Relaxed structures from a DFT study of a free-standing 0.16 nm thick (100) film of Mo (Im-3m); 1 atomic layer

They can include metastable forms, forms that only their symmetry keeps from distorting, and reference structures, such as a clean host or a free molecule. Many lattices were held, and may come from another functional.

A film (1 Mo atom), relaxed in PBEsol:
1
Lattice="3.1541 0 0 0 3.1541 0 0 0 15" pbc="T T F"
Mo 0 0 7.5

A film (1 Mo atom), relaxed in r2SCAN:
1
Lattice="3.1541 0 0 0 3.1541 0 0 0 15" pbc="T T F"
Mo 0 0 7.5

A film (1 Mo atom, net moment 4.3 μB), relaxed in r2SCAN:
1
Lattice="3.1541 0 0 0 3.1541 0 0 0 15" pbc="T T F"
Mo 0 0 7.5
